Relaxed surfaces of Sm2As4O9 (P-1)

Miller indices refer to the conventional cell with roughly a = 6.8 Å, b = 7.6 Å, c = 9.6 Å, alpha = 96.2°, beta = 104.0°, gamma = 104.5°. A slab's termination, or an adsorbate's site, needn't be the most stable one. Unless it was free, the lattice is the bulk crystal's, which may come from another functional.

A (100) slab (16 As, 36 O and 8 Sm atoms), relaxed in r2SCAN with the first 26 atoms held:
60
Lattice="7.5882 0 0 -1.0083 9.6096 0 0 0 27.004" pbc="T T F"
O 4.735 3.935 11.14
O 2.003 4.082 11.176
As 6.588 8.077 11.474
O 0.782 8.572 11.459
O 7.156 0.126 11.727
Sm 5.343 1.658 11.733
Sm 1.722 1.355 11.922
As 0.342 4.535 11.905
As 3.515 4.36 12.279
As 2.285 7.98 12.351
O -0.04 2.905 12.508
O 2.765 9.608 12.655
O 3.361 2.704 12.926
O 5.703 1.367 14.078
O 5.291 4.072 14.349
O 1.516 1.166 14.496
As 5.771 5.7 14.653
As 4.541 9.32 14.725
Sm -0.246 2.716 15.082
As 0.126 9.146 15.099
Sm 3.722 2.412 15.271
O 1.908 3.945 15.277
O -0.315 5.108 15.545
As 1.468 5.603 15.53
O 6.053 9.598 15.828
O 4.329 0.136 15.864
O -0.24 3.295 7.716
O 6.886 5.911 7.982
As 7.263 1.651 8.333
As -0.195 7.519 8.262
O 3.32 3.156 8.369
As 2.92 1.485 8.743
Sm 1.435 4.513 8.807
O 3.597 5.823 8.859
Sm 5.411 4.301 8.956
O 1.347 6.924 9.118
As 3.117 7.463 9.146
O 1.195 1.896 9.435
O 6.031 2.002 9.505
O 6.388 7.982 9.695
O -0.306 4.593 10.322
O 3.463 1.288 10.372
O 3.302 7.502 10.94
O 4.754 6.179 16.064
O 5.602 2.783 16.632
O 0.774 9.087 16.682
O 1.668 5.698 17.309
O 3.033 2.068 17.499
O 0.281 2.175 17.569
As 4.939 6.217 17.858
O 6.709 6.756 17.886
Sm 2.645 9.379 18.048
O 4.459 7.857 18.145
Sm 6.621 9.168 18.197
As 6.145 2.585 18.261
O 5.744 0.915 18.635
As 1.802 2.419 18.671
As 0.663 6.162 18.742
O 1.17 7.77 19.022
O 1.716 0.776 19.288
